Relaxed structures from a DFT study of Co at the Σ27 (115)[1-10] symmetric tilt grain boundary in fcc Cu

They can include metastable forms and reference structures, such as a clean host or a free molecule. Learned potentials proposed many of the starting structures, and made any amorphous part.

A periodic cell (CoCu215, net moment 1.9 μB), relaxed in r2SCAN with the first 30 atoms held:
216
Lattice="7.5851 0 0 0 13.1378 0 0 0 24.9664" pbc="T T T"
Cu 0 7.559 0.283
Cu 2.528 7.559 0.283
Cu 5.057 7.559 0.283
Cu 1.264 2.945 0.716
Cu 3.793 2.945 0.716
Cu 6.321 2.945 0.716
Cu 1.264 5.498 1.005
Cu 3.793 5.498 1.005
Cu 6.321 5.498 1.005
Cu 0 10.713 0.956
Cu 2.528 10.713 0.956
Cu 5.057 10.713 0.956
Cu 1.264 12.79 1.396
Cu 3.793 12.79 1.396
Cu 6.321 12.79 1.396
Cu 1.264 6.221 23.57
Cu 3.793 6.221 23.57
Cu 6.321 6.221 23.57
Cu 0 4.144 24.01
Cu 2.528 4.144 24.01
Cu 5.057 4.144 24.01
Cu 1.264 12.067 23.961
Cu 3.793 12.067 23.961
Cu 6.321 12.067 23.961
Cu 1.264 9.514 24.25
Cu 3.793 9.514 24.25
Cu 6.321 9.514 24.25
Cu 0 0.99 24.683
Cu 2.528 0.99 24.683
Cu 5.057 0.99 24.683
Cu 1.261 8.719 2.034
Cu 3.79 8.718 2.034
Cu 6.319 8.719 2.034
Cu 0.003 1.591 2.288
Cu 2.531 1.591 2.288
Cu 5.06 1.591 2.288
Cu 2.526 4.088 2.634
Cu 5.055 4.088 2.634
Cu 7.583 4.088 2.635
Cu 2.522 6.679 3.005
Cu 5.051 6.679 3.005
Cu 7.579 6.679 3.006
Cu 1.262 10.973 3.089
Cu 3.791 10.973 3.089
Cu 6.319 10.973 3.089
Cu 1.266 0.131 3.818
Cu 3.794 0.131 3.817
Cu 6.323 0.131 3.818
Cu 1.262 2.542 4.237
Cu 3.79 2.543 4.236
Cu 6.319 2.542 4.237
Cu 2.521 9.142 4.172
Cu 5.05 9.142 4.171
Cu 7.578 9.142 4.172
Cu 1.257 4.978 4.604
Cu 3.785 4.979 4.601
Cu 6.313 4.978 4.604
Cu 1.251 7.337 5.237
Cu 3.779 7.338 5.237
Cu 6.307 7.337 5.237
Cu 2.525 11.628 5.165
Cu 5.052 11.628 5.165
Cu 7.582 11.628 5.165
Cu 2.524 0.906 5.814
Cu 5.051 0.906 5.814
Cu 7.58 0.906 5.815
Cu 2.52 3.293 6.242
Cu 5.046 3.292 6.242
Cu 7.575 3.29 6.246
Cu 1.253 9.858 6.24
Cu 3.781 9.858 6.24
Cu 6.31 9.858 6.24
Cu 2.512 5.677 6.669
Cu 5.04 5.677 6.669
Cu 7.569 5.677 6.669
Cu 1.257 12.381 7.244
Cu 3.785 12.382 7.246
Cu 6.312 12.38 7.243
Cu 2.511 8.09 7.319
Cu 5.038 8.091 7.319
Cu 7.567 8.09 7.319
Cu 1.253 1.605 7.88
Cu 3.779 1.605 7.88
Cu 6.306 1.603 7.88
Cu 1.247 4.042 8.25
Cu 3.774 4.041 8.25
Cu 6.302 4.041 8.25
Cu 2.514 10.576 8.308
Cu 5.042 10.576 8.308
Cu 7.57 10.576 8.309
Cu 1.241 6.452 8.669
Cu 3.769 6.451 8.669
Cu 6.297 6.452 8.669
Cu 1.244 8.747 9.395
Cu 3.772 8.747 9.396
Cu 6.3 8.747 9.395
Cu 2.513 13.043 9.474
Cu 5.045 13.043 9.474
Cu 7.572 13.042 9.472
Cu 2.512 2.493 9.853
Cu 5.037 2.491 9.853
Co 7.567 2.497 9.854
Cu 2.502 4.991 10.2
Cu 5.032 4.99 10.2
Cu 7.56 4.995 10.201
Cu 1.247 11.004 10.445
Cu 3.775 11.008 10.443
Cu 6.304 11.003 10.445
Cu 1.245 6.935 11.091
Cu 3.773 6.933 11.09
Cu 6.301 6.935 11.091
Cu 1.25 1.069 11.477
Cu 3.776 1.069 11.477
Cu 6.302 1.069 11.477
Cu 2.507 9.014 11.528
Cu 5.034 9.015 11.528
Cu 7.563 9.014 11.529
Cu 1.24 3.634 11.773
Cu 3.767 3.633 11.772
Cu 6.295 3.633 11.773
Cu 2.511 12.146 12.207
Cu 5.038 12.146 12.207
Cu 7.568 12.148 12.208
Cu 2.511 5.592 12.768
Cu 5.039 5.592 12.768
Cu 7.567 5.594 12.77
Cu 1.24 10.197 13.21
Cu 3.769 10.195 13.212
Cu 6.297 10.197 13.21
Cu 2.504 2.433 13.442
Cu 5.032 2.433 13.442
Cu 7.561 2.43 13.439
Cu 1.251 7.649 13.494
Cu 3.778 7.649 13.494
Cu 6.306 7.65 13.493
Cu 1.246 0.355 13.88
Cu 3.773 0.356 13.878
Cu 6.3 0.355 13.88
Cu 1.247 4.43 14.518
Cu 3.775 4.43 14.518
Cu 6.303 4.43 14.518
Cu 2.503 11.556 14.777
Cu 5.031 11.556 14.777
Cu 7.559 11.557 14.777
Cu 2.512 9.059 15.126
Cu 5.041 9.058 15.126
Cu 7.569 9.059 15.125
Cu 2.517 6.471 15.491
Cu 5.045 6.47 15.492
Cu 7.573 6.47 15.491
Cu 1.241 2.174 15.573
Cu 3.77 2.174 15.574
Cu 6.299 2.174 15.573
Cu 1.236 13.018 16.303
Cu 3.765 13.018 16.303
Cu 6.293 13.018 16.304
Cu 2.513 4.006 16.657
Cu 5.041 4.006 16.657
Cu 7.57 4.006 16.656
Cu 1.247 10.608 16.724
Cu 3.775 10.607 16.725
Cu 6.303 10.608 16.724
Cu 1.254 8.171 17.091
Cu 3.783 8.172 17.091
Cu 6.312 8.171 17.091
Cu 2.508 1.52 17.652
Cu 5.036 1.52 17.651
Cu 7.565 1.52 17.652
Cu 1.258 5.811 17.721
Cu 3.786 5.812 17.721
Cu 6.314 5.811 17.72
Cu 2.51 12.243 18.301
Cu 5.038 12.243 18.301
Cu 7.566 12.244 18.301
Cu 1.253 3.29 18.724
Cu 3.782 3.29 18.725
Cu 6.31 3.29 18.724
Cu 2.519 9.858 18.728
Cu 5.047 9.858 18.728
Cu 7.576 9.858 18.727
Cu 2.526 7.472 19.152
Cu 5.055 7.472 19.152
Cu 7.583 7.472 19.153
Cu 1.249 0.766 19.733
Cu 3.778 0.766 19.732
Cu 6.306 0.766 19.732
Cu 2.526 5.058 19.801
Cu 5.055 5.058 19.801
Cu 7.583 5.058 19.801
Cu 1.255 11.544 20.365
Cu 3.783 11.544 20.365
Cu 6.311 11.544 20.365
Cu 1.262 9.108 20.731
Cu 3.79 9.108 20.731
Cu 6.319 9.108 20.731
Cu 2.522 2.573 20.792
Cu 5.05 2.573 20.792
Cu 7.578 2.573 20.792
Cu 1.27 6.698 21.149
Cu 3.799 6.698 21.149
Cu 6.327 6.698 21.149
Cu 1.263 4.403 21.878
Cu 3.792 4.403 21.879
Cu 6.32 4.403 21.878
Cu 2.521 0.106 21.963
Cu 5.049 0.106 21.963
Cu 7.578 0.106 21.963
Cu 2.526 10.655 22.332
Cu 5.054 10.655 22.332
Cu 7.582 10.655 22.332
Cu 0.004 8.159 22.678
Cu 2.533 8.159 22.678
Cu 5.061 8.159 22.678
Cu 1.261 2.147 22.93
Cu 3.79 2.147 22.93
Cu 6.318 2.147 22.93

A periodic cell (CoCu215, net moment 1.8 μB), relaxed in r2SCAN with the first 30 atoms held:
216
Lattice="7.5851 0 0 0 13.1378 0 0 0 24.9664" pbc="T T T"
Cu 0 7.559 0.283
Cu 2.528 7.559 0.283
Cu 5.057 7.559 0.283
Cu 1.264 2.945 0.716
Cu 3.793 2.945 0.716
Cu 6.321 2.945 0.716
Cu 1.264 5.498 1.005
Cu 3.793 5.498 1.005
Cu 6.321 5.498 1.005
Cu 0 10.713 0.956
Cu 2.528 10.713 0.956
Cu 5.057 10.713 0.956
Cu 1.264 12.79 1.396
Cu 3.793 12.79 1.396
Cu 6.321 12.79 1.396
Cu 1.264 6.221 23.57
Cu 3.793 6.221 23.57
Cu 6.321 6.221 23.57
Cu 0 4.144 24.01
Cu 2.528 4.144 24.01
Cu 5.057 4.144 24.01
Cu 1.264 12.067 23.961
Cu 3.793 12.067 23.961
Cu 6.321 12.067 23.961
Cu 1.264 9.514 24.25
Cu 3.793 9.514 24.25
Cu 6.321 9.514 24.25
Cu 0 0.99 24.683
Cu 2.528 0.99 24.683
Cu 5.057 0.99 24.683
Cu 1.262 8.719 2.033
Cu 3.79 8.72 2.033
Cu 6.319 8.719 2.033
Cu 0.003 1.591 2.289
Cu 2.532 1.591 2.288
Cu 5.06 1.591 2.289
Cu 2.526 4.088 2.634
Cu 5.055 4.088 2.633
Cu 7.583 4.088 2.634
Cu 2.522 6.679 3.003
Cu 5.051 6.68 3.005
Cu 7.579 6.679 3.004
Cu 1.263 10.973 3.089
Cu 3.791 10.974 3.089
Cu 6.319 10.973 3.089
Cu 1.266 0.131 3.818
Cu 3.795 0.131 3.818
Cu 6.323 0.131 3.818
Cu 1.262 2.542 4.238
Cu 3.79 2.543 4.236
Cu 6.318 2.543 4.237
Cu 2.522 9.141 4.17
Cu 5.051 9.141 4.17
Cu 7.579 9.141 4.171
Cu 1.257 4.978 4.601
Cu 3.785 4.978 4.602
Cu 6.312 4.978 4.602
Cu 1.251 7.336 5.235
Cu 3.78 7.337 5.236
Cu 6.308 7.337 5.237
Cu 2.525 11.629 5.165
Cu 5.053 11.629 5.167
Cu 7.582 11.629 5.166
Cu 2.524 0.906 5.816
Cu 5.052 0.908 5.815
Cu 7.58 0.906 5.816
Cu 2.518 3.291 6.243
Cu 5.046 3.293 6.243
Cu 7.575 3.291 6.243
Cu 1.254 9.857 6.239
Cu 3.782 9.857 6.237
Cu 6.311 9.857 6.238
Cu 2.513 5.675 6.667
Cu 5.04 5.678 6.672
Cu 7.568 5.675 6.667
Cu 1.257 12.384 7.245
Cu 3.786 12.384 7.245
Cu 6.313 12.384 7.245
Cu 2.511 8.089 7.316
Cu 5.039 8.09 7.318
Cu 7.567 8.089 7.316
Cu 1.252 1.605 7.881
Cu 3.78 1.607 7.88
Cu 6.308 1.606 7.88
Cu 6.302 4.042 8.25
Cu 1.246 4.038 8.251
Cu 3.774 4.042 8.251
Cu 2.515 10.578 8.303
Cu 5.043 10.575 8.305
Cu 7.57 10.577 8.303
Cu 1.24 6.448 8.663
Cu 3.767 6.453 8.671
Cu 6.298 6.453 8.671
Cu 1.246 8.75 9.386
Cu 3.774 8.748 9.395
Cu 6.301 8.747 9.395
Cu 2.515 13.042 9.472
Cu 5.044 13.048 9.471
Cu 7.573 13.042 9.472
Cu 2.511 2.492 9.851
Cu 5.039 2.495 9.852
Cu 7.566 2.492 9.851
Cu 2.503 4.994 10.203
Cu 5.029 4.993 10.2
Cu 7.557 4.993 10.201
Cu 1.247 11.005 10.439
Cu 3.778 11.012 10.438
Cu 6.302 11.012 10.438
Cu 3.772 6.937 11.096
Cu 6.296 6.936 11.096
Co 1.24 6.958 11.085
Cu 1.248 1.071 11.475
Cu 3.777 1.071 11.475
Cu 6.305 1.072 11.475
Cu 2.51 9.03 11.524
Cu 5.035 9.022 11.527
Cu 7.561 9.028 11.523
Cu 1.238 3.628 11.766
Cu 3.768 3.629 11.769
Cu 6.295 3.63 11.769
Cu 2.511 12.147 12.204
Cu 5.039 12.148 12.205
Cu 7.567 12.147 12.204
Cu 2.508 5.585 12.766
Cu 5.038 5.588 12.77
Cu 7.57 5.587 12.766
Cu 1.24 10.197 13.211
Cu 3.771 10.199 13.214
Cu 6.295 10.199 13.214
Cu 2.504 2.437 13.442
Cu 5.032 2.437 13.443
Cu 7.561 2.436 13.442
Cu 3.777 7.647 13.493
Cu 6.31 7.648 13.492
Cu 1.252 7.651 13.493
Cu 1.244 0.358 13.876
Cu 3.773 0.358 13.878
Cu 6.301 0.358 13.877
Cu 1.246 4.43 14.524
Cu 3.775 4.431 14.523
Cu 6.304 4.432 14.522
Cu 2.502 11.559 14.776
Cu 5.031 11.56 14.779
Cu 7.56 11.559 14.775
Cu 2.513 9.06 15.127
Cu 5.041 9.057 15.123
Cu 7.57 9.061 15.126
Cu 2.517 6.472 15.493
Cu 5.046 6.472 15.491
Cu 7.574 6.472 15.492
Cu 1.242 2.174 15.574
Cu 3.77 2.174 15.574
Cu 6.298 2.174 15.574
Cu 1.236 13.019 16.303
Cu 3.764 13.019 16.303
Cu 6.294 13.019 16.303
Cu 2.514 4.005 16.66
Cu 5.042 4.005 16.661
Cu 7.57 4.005 16.66
Cu 1.246 10.609 16.724
Cu 3.775 10.608 16.724
Cu 6.303 10.608 16.723
Cu 1.255 8.172 17.09
Cu 3.784 8.172 17.091
Cu 6.312 8.172 17.091
Cu 2.508 1.521 17.652
Cu 5.036 1.52 17.652
Cu 7.565 1.521 17.652
Cu 1.258 5.812 17.72
Cu 3.786 5.812 17.721
Cu 6.314 5.812 17.721
Cu 2.509 12.244 18.301
Cu 5.038 12.244 18.301
Cu 7.566 12.244 18.301
Cu 1.253 3.29 18.726
Cu 3.781 3.289 18.727
Cu 6.31 3.289 18.727
Cu 2.519 9.858 18.727
Cu 5.047 9.858 18.727
Cu 7.576 9.858 18.727
Cu 2.527 7.473 19.153
Cu 5.055 7.472 19.152
Cu 7.584 7.473 19.153
Cu 1.249 0.766 19.733
Cu 3.778 0.766 19.733
Cu 6.306 0.766 19.733
Cu 2.527 5.058 19.8
Cu 5.055 5.058 19.801
Cu 7.583 5.058 19.801
Cu 1.254 11.544 20.365
Cu 3.783 11.544 20.364
Cu 6.311 11.544 20.364
Cu 1.262 9.109 20.731
Cu 3.79 9.108 20.73
Cu 6.319 9.108 20.731
Cu 2.521 2.572 20.793
Cu 5.05 2.573 20.793
Cu 7.579 2.572 20.793
Cu 1.271 6.698 21.149
Cu 3.799 6.698 21.149
Cu 6.327 6.698 21.149
Cu 1.264 4.404 21.878
Cu 3.792 4.403 21.878
Cu 6.321 4.403 21.878
Cu 2.521 0.106 21.963
Cu 5.049 0.105 21.962
Cu 7.578 0.106 21.963
Cu 2.525 10.655 22.332
Cu 5.054 10.655 22.332
Cu 7.582 10.655 22.332
Cu 0.004 8.159 22.678
Cu 2.533 8.159 22.678
Cu 5.061 8.159 22.678
Cu 1.262 2.147 22.93
Cu 3.79 2.147 22.93
Cu 6.318 2.147 22.93

A periodic cell (CoCu215, net moment 1.9 μB), relaxed in r2SCAN with the first 30 atoms held:
216
Lattice="7.5851 0 0 0 13.1378 0 0 0 24.9664" pbc="T T T"
Cu 0 7.559 0.283
Cu 2.528 7.559 0.283
Cu 5.057 7.559 0.283
Cu 1.264 2.945 0.716
Cu 3.793 2.945 0.716
Cu 6.321 2.945 0.716
Cu 1.264 5.498 1.005
Cu 3.793 5.498 1.005
Cu 6.321 5.498 1.005
Cu 0 10.713 0.956
Cu 2.528 10.713 0.956
Cu 5.057 10.713 0.956
Cu 1.264 12.79 1.396
Cu 3.793 12.79 1.396
Cu 6.321 12.79 1.396
Cu 1.264 6.221 23.57
Cu 3.793 6.221 23.57
Cu 6.321 6.221 23.57
Cu 0 4.144 24.01
Cu 2.528 4.144 24.01
Cu 5.057 4.144 24.01
Cu 1.264 12.067 23.961
Cu 3.793 12.067 23.961
Cu 6.321 12.067 23.961
Cu 1.264 9.514 24.25
Cu 3.793 9.514 24.25
Cu 6.321 9.514 24.25
Cu 0 0.99 24.683
Cu 2.528 0.99 24.683
Cu 5.057 0.99 24.683
Cu 1.262 8.719 2.035
Cu 3.79 8.718 2.034
Cu 6.318 8.719 2.035
Cu 0.003 1.591 2.288
Cu 2.531 1.591 2.288
Cu 5.06 1.591 2.288
Cu 2.526 4.088 2.634
Cu 5.055 4.088 2.634
Cu 7.583 4.089 2.634
Cu 2.522 6.68 3.006
Cu 5.05 6.68 3.006
Cu 7.579 6.68 3.006
Cu 1.262 10.972 3.088
Cu 3.791 10.972 3.087
Cu 6.319 10.973 3.088
Cu 1.266 0.131 3.818
Cu 3.795 0.13 3.816
Cu 6.323 0.131 3.818
Cu 1.261 2.542 4.236
Cu 3.79 2.542 4.235
Cu 6.318 2.542 4.237
Cu 2.523 9.143 4.174
Cu 5.049 9.142 4.173
Cu 7.579 9.141 4.172
Cu 1.256 4.979 4.602
Cu 3.785 4.978 4.603
Cu 6.313 4.979 4.603
Cu 1.251 7.337 5.239
Cu 3.779 7.338 5.239
Cu 6.307 7.338 5.239
Cu 2.525 11.626 5.162
Cu 5.053 11.626 5.162
Cu 7.582 11.626 5.162
Cu 2.526 0.906 5.811
Cu 5.052 0.905 5.813
Cu 7.58 0.905 5.816
Cu 2.517 3.291 6.241
Cu 5.045 3.291 6.242
Cu 7.574 3.292 6.241
Cu 1.254 9.858 6.242
Cu 3.782 9.86 6.247
Cu 6.31 9.857 6.242
Cu 2.512 5.676 6.67
Cu 5.04 5.676 6.67
Cu 7.569 5.677 6.669
Cu 1.259 12.38 7.24
Cu 3.784 12.378 7.241
Cu 6.311 12.378 7.24
Cu 2.51 8.091 7.322
Cu 5.039 8.091 7.322
Cu 7.567 8.091 7.322
Cu 1.254 1.603 7.877
Cu 3.78 1.602 7.878
Cu 6.306 1.606 7.878
Cu 1.246 4.039 8.248
Cu 3.774 4.036 8.249
Cu 6.301 4.041 8.248
Cu 2.513 10.579 8.316
Cu 5.044 10.578 8.317
Cu 7.571 10.577 8.312
Cu 1.241 6.449 8.669
Cu 3.769 6.448 8.669
Cu 6.297 6.45 8.669
Cu 1.244 8.744 9.399
Cu 3.772 8.745 9.398
Cu 6.302 8.745 9.4
Co 7.582 13.04 9.445
Cu 2.524 13.035 9.477
Cu 5.047 13.034 9.472
Cu 7.566 2.49 9.848
Cu 2.509 2.485 9.85
Cu 5.04 2.484 9.851
Cu 2.503 4.986 10.197
Cu 5.031 4.986 10.197
Cu 7.559 4.989 10.198
Cu 1.244 10.999 10.454
Cu 3.777 10.998 10.454
Cu 6.306 10.999 10.458
Cu 1.244 6.927 11.091
Cu 3.772 6.926 11.091
Cu 6.3 6.927 11.091
Cu 1.244 1.069 11.474
Cu 3.777 1.071 11.477
Cu 6.307 1.069 11.477
Cu 2.506 9.005 11.532
Cu 5.034 9.004 11.534
Cu 7.563 9.002 11.535
Cu 1.238 3.629 11.767
Cu 3.767 3.627 11.766
Cu 6.296 3.628 11.767
Cu 7.566 12.148 12.219
Cu 2.509 12.151 12.209
Cu 5.038 12.151 12.21
Cu 2.51 5.584 12.767
Cu 5.038 5.584 12.767
Cu 7.566 5.584 12.766
Cu 1.24 10.194 13.21
Cu 3.768 10.197 13.207
Cu 6.296 10.193 13.211
Cu 2.503 2.439 13.443
Cu 5.032 2.44 13.444
Cu 7.56 2.441 13.446
Cu 1.25 7.642 13.497
Cu 3.778 7.643 13.495
Cu 6.306 7.642 13.497
Cu 1.244 0.363 13.881
Cu 3.772 0.361 13.879
Cu 6.3 0.363 13.883
Cu 1.246 4.435 14.525
Cu 3.774 4.435 14.525
Cu 6.303 4.435 14.525
Cu 2.501 11.559 14.775
Cu 5.031 11.559 14.775
Cu 7.558 11.558 14.777
Cu 2.513 9.06 15.124
Cu 5.04 9.059 15.124
Cu 7.569 9.059 15.124
Cu 2.517 6.473 15.495
Cu 5.045 6.472 15.495
Cu 7.573 6.472 15.496
Cu 1.242 2.177 15.575
Cu 3.769 2.176 15.575
Cu 6.298 2.177 15.576
Cu 1.235 13.019 16.303
Cu 3.764 13.02 16.302
Cu 6.292 13.019 16.304
Cu 2.513 4.007 16.661
Cu 5.041 4.007 16.661
Cu 7.57 4.007 16.661
Cu 1.246 10.608 16.723
Cu 3.774 10.609 16.722
Cu 6.302 10.608 16.724
Cu 1.255 8.173 17.091
Cu 3.783 8.174 17.092
Cu 6.311 8.173 17.091
Cu 2.508 1.52 17.653
Cu 5.036 1.52 17.653
Cu 7.565 1.52 17.653
Cu 1.258 5.813 17.723
Cu 3.786 5.813 17.722
Cu 6.314 5.813 17.723
Cu 2.509 12.244 18.3
Cu 5.037 12.244 18.301
Cu 7.566 12.244 18.301
Cu 1.253 3.289 18.728
Cu 3.781 3.289 18.727
Cu 6.31 3.289 18.727
Cu 2.519 9.859 18.727
Cu 5.046 9.859 18.727
Cu 7.575 9.859 18.727
Cu 2.526 7.473 19.153
Cu 5.055 7.473 19.153
Cu 7.583 7.474 19.153
Cu 1.249 0.766 19.733
Cu 3.777 0.766 19.733
Cu 6.306 0.766 19.733
Cu 2.526 5.059 19.801
Cu 5.054 5.058 19.801
Cu 7.583 5.059 19.801
Cu 1.254 11.544 20.364
Cu 3.782 11.544 20.364
Cu 6.311 11.544 20.365
Cu 1.262 9.109 20.73
Cu 3.79 9.108 20.731
Cu 6.318 9.109 20.731
Cu 2.522 2.573 20.793
Cu 5.05 2.572 20.793
Cu 7.578 2.572 20.794
Cu 1.27 6.699 21.149
Cu 3.799 6.698 21.149
Cu 6.327 6.698 21.149
Cu 1.263 4.404 21.878
Cu 3.792 4.404 21.879
Cu 6.32 4.404 21.878
Cu 2.521 0.106 21.963
Cu 5.049 0.106 21.963
Cu 7.578 0.106 21.963
Cu 2.525 10.655 22.332
Cu 5.053 10.655 22.332
Cu 7.582 10.655 22.332
Cu 0.004 8.159 22.678
Cu 2.533 8.159 22.678
Cu 5.061 8.159 22.678
Cu 1.262 2.147 22.93
Cu 3.79 2.147 22.931
Cu 6.318 2.147 22.931

A periodic cell (CoCu215, net moment 1.9 μB), relaxed in r2SCAN with the first 30 atoms held:
216
Lattice="7.5851 0 0 0 13.1378 0 0 0 24.9664" pbc="T T T"
Cu 0 7.559 0.283
Cu 2.528 7.559 0.283
Cu 5.057 7.559 0.283
Cu 1.264 2.945 0.716
Cu 3.793 2.945 0.716
Cu 6.321 2.945 0.716
Cu 1.264 5.498 1.005
Cu 3.793 5.498 1.005
Cu 6.321 5.498 1.005
Cu 0 10.713 0.956
Cu 2.528 10.713 0.956
Cu 5.057 10.713 0.956
Cu 1.264 12.79 1.396
Cu 3.793 12.79 1.396
Cu 6.321 12.79 1.396
Cu 1.264 6.221 23.57
Cu 3.793 6.221 23.57
Cu 6.321 6.221 23.57
Cu 0 4.144 24.01
Cu 2.528 4.144 24.01
Cu 5.057 4.144 24.01
Cu 1.264 12.067 23.961
Cu 3.793 12.067 23.961
Cu 6.321 12.067 23.961
Cu 1.264 9.514 24.25
Cu 3.793 9.514 24.25
Cu 6.321 9.514 24.25
Cu 0 0.99 24.683
Cu 2.528 0.99 24.683
Cu 5.057 0.99 24.683
Cu 1.262 8.719 2.033
Cu 3.79 8.719 2.033
Cu 6.319 8.719 2.033
Cu 0.005 1.591 2.288
Cu 2.533 1.591 2.288
Cu 5.061 1.591 2.288
Cu 2.527 4.089 2.634
Cu 5.055 4.089 2.634
Cu 7.584 4.089 2.634
Cu 2.523 6.679 3.005
Cu 5.051 6.679 3.005
Cu 7.579 6.68 3.004
Cu 1.263 10.974 3.088
Cu 3.793 10.973 3.088
Cu 6.321 10.973 3.088
Cu 1.27 0.132 3.817
Cu 3.798 0.132 3.818
Cu 6.327 0.132 3.817
Cu 1.264 2.544 4.236
Cu 3.792 2.543 4.236
Cu 6.321 2.544 4.235
Cu 2.523 9.142 4.17
Cu 5.052 9.141 4.17
Cu 7.58 9.142 4.17
Cu 1.257 4.979 4.603
Cu 3.785 4.978 4.603
Cu 6.314 4.98 4.602
Cu 1.252 7.338 5.238
Cu 3.78 7.338 5.237
Cu 6.309 7.339 5.238
Cu 2.528 11.627 5.162
Cu 5.058 11.628 5.162
Cu 7.584 11.629 5.165
Cu 0.001 0.908 5.814
Cu 2.529 0.906 5.814
Cu 5.059 0.907 5.813
Cu 2.519 3.292 6.243
Cu 5.049 3.293 6.241
Cu 7.576 3.294 6.242
Cu 1.256 9.857 6.237
Cu 3.785 9.858 6.238
Cu 6.312 9.858 6.239
Cu 2.512 5.677 6.67
Cu 5.04 5.679 6.668
Cu 7.569 5.679 6.67
Cu 1.262 12.381 7.24
Cu 3.792 12.38 7.236
Cu 6.319 12.384 7.246
Cu 2.512 8.091 7.32
Cu 5.039 8.092 7.32
Cu 7.569 8.092 7.32
Cu 1.257 1.606 7.879
Cu 3.791 1.605 7.873
Cu 6.318 1.608 7.88
Cu 1.247 4.044 8.248
Cu 3.776 4.041 8.248
Cu 6.301 4.046 8.247
Cu 2.518 10.575 8.304
Cu 5.047 10.577 8.307
Cu 7.575 10.577 8.305
Cu 1.241 6.454 8.67
Cu 3.769 6.451 8.67
Cu 6.296 6.454 8.669
Cu 3.774 8.748 9.396
Cu 6.304 8.75 9.397
Cu 1.246 8.752 9.398
Cu 2.535 13.034 9.45
Cu 0.006 13.05 9.479
Cu 5.057 13.04 9.469
Cu 2.519 2.487 9.842
Cu 5.047 2.489 9.848
Cu 7.571 2.505 9.846
Cu 2.501 4.989 10.2
Cu 5.03 4.989 10.201
Cu 7.556 4.998 10.199
Cu 1.251 11.015 10.443
Cu 3.781 11.007 10.442
Cu 6.311 11.009 10.443
Cu 1.244 6.934 11.092
Cu 3.77 6.933 11.092
Cu 6.298 6.936 11.093
Co 1.3 1.064 11.471
Cu 3.801 1.066 11.472
Cu 6.336 1.062 11.468
Cu 2.506 9.017 11.528
Cu 5.034 9.016 11.528
Cu 7.563 9.015 11.53
Cu 1.232 3.627 11.762
Cu 3.762 3.623 11.764
Cu 6.293 3.623 11.767
Cu 2.512 12.141 12.209
Cu 5.043 12.143 12.208
Cu 7.566 12.131 12.222
Cu 2.507 5.584 12.764
Cu 5.035 5.581 12.762
Cu 7.564 5.585 12.764
Cu 1.24 10.188 13.218
Cu 3.767 10.191 13.214
Cu 6.293 10.185 13.219
Cu 2.494 2.43 13.435
Cu 5.03 2.434 13.44
Cu 7.557 2.442 13.45
Cu 1.248 7.641 13.496
Cu 3.777 7.642 13.495
Cu 6.303 7.64 13.497
Cu 1.228 0.354 13.885
Cu 3.762 0.356 13.875
Cu 6.293 0.36 13.876
Cu 1.244 4.434 14.524
Cu 3.771 4.43 14.519
Cu 6.299 4.435 14.523
Cu 2.498 11.556 14.777
Cu 5.027 11.558 14.776
Cu 7.553 11.552 14.782
Cu 2.512 9.056 15.127
Cu 5.038 9.054 15.129
Cu 7.567 9.053 15.128
Cu 2.515 6.47 15.494
Cu 5.042 6.469 15.496
Cu 7.571 6.47 15.495
Cu 1.24 2.173 15.576
Cu 3.767 2.174 15.57
Cu 6.294 2.175 15.574
Cu 1.234 13.016 16.307
Cu 3.764 13.018 16.302
Cu 6.292 13.018 16.302
Cu 2.512 4.004 16.658
Cu 5.039 4.005 16.66
Cu 7.567 4.005 16.658
Cu 1.244 10.605 16.725
Cu 3.773 10.608 16.724
Cu 6.299 10.606 16.726
Cu 1.253 8.17 17.093
Cu 3.781 8.172 17.095
Cu 6.31 8.17 17.094
Cu 2.507 1.519 17.651
Cu 5.034 1.52 17.651
Cu 7.563 1.519 17.652
Cu 1.256 5.81 17.723
Cu 3.783 5.811 17.722
Cu 6.312 5.81 17.724
Cu 2.508 12.243 18.302
Cu 5.037 12.243 18.301
Cu 7.563 12.242 18.302
Cu 1.252 3.288 18.726
Cu 3.78 3.289 18.726
Cu 6.308 3.288 18.726
Cu 2.517 9.857 18.728
Cu 5.044 9.858 18.729
Cu 7.574 9.857 18.728
Cu 2.525 7.471 19.155
Cu 5.053 7.471 19.154
Cu 7.582 7.471 19.154
Cu 1.248 0.765 19.732
Cu 3.776 0.765 19.732
Cu 6.304 0.765 19.732
Cu 2.525 5.057 19.802
Cu 5.053 5.057 19.802
Cu 7.582 5.057 19.802
Cu 1.253 11.543 20.365
Cu 3.782 11.543 20.365
Cu 6.31 11.544 20.366
Cu 1.261 9.108 20.732
Cu 3.789 9.108 20.732
Cu 6.317 9.108 20.731
Cu 2.52 2.572 20.793
Cu 5.049 2.572 20.793
Cu 7.577 2.572 20.793
Cu 6.326 6.698 21.15
Cu 1.269 6.697 21.15
Cu 3.797 6.698 21.15
Cu 1.262 4.403 21.879
Cu 3.791 4.403 21.879
Cu 6.319 4.403 21.879
Cu 2.52 0.106 21.963
Cu 5.048 0.106 21.962
Cu 7.577 0.106 21.962
Cu 2.525 10.655 22.332
Cu 5.053 10.655 22.333
Cu 7.581 10.655 22.333
Cu 0.004 8.159 22.678
Cu 2.532 8.159 22.679
Cu 5.061 8.159 22.678
Cu 1.261 2.147 22.93
Cu 3.789 2.147 22.93
Cu 6.318 2.147 22.93
